Relaxed crystal structures

ZrPd6Au5 (Cmmm), relaxed in r2SCAN:
{"group": "Cmmm", "cell": {"a": 4.12, "b": 12.295, "c": 7.747}, "sites": [["Zr", "2a", 0, 0, 0], ["Pd", "4l", 0, 0.5, 0.243], ["Pd", "8n", 0, 0.1648, 0.2477], ["Au", "2d", 0, 0, 0.5], ["Au", "4i", 0, 0.3327, 0], ["Au", "4j", 0, 0.3353, 0.5]]}

ZrAu (P4/mmm), relaxed in r2SCAN:
{"group": "P4/mmm", "cell": {"a": 3.117, "c": 4.046}, "sites": [["Zr", "1a", 0, 0, 0], ["Au", "1d", 0.5, 0.5, 0.5]]}
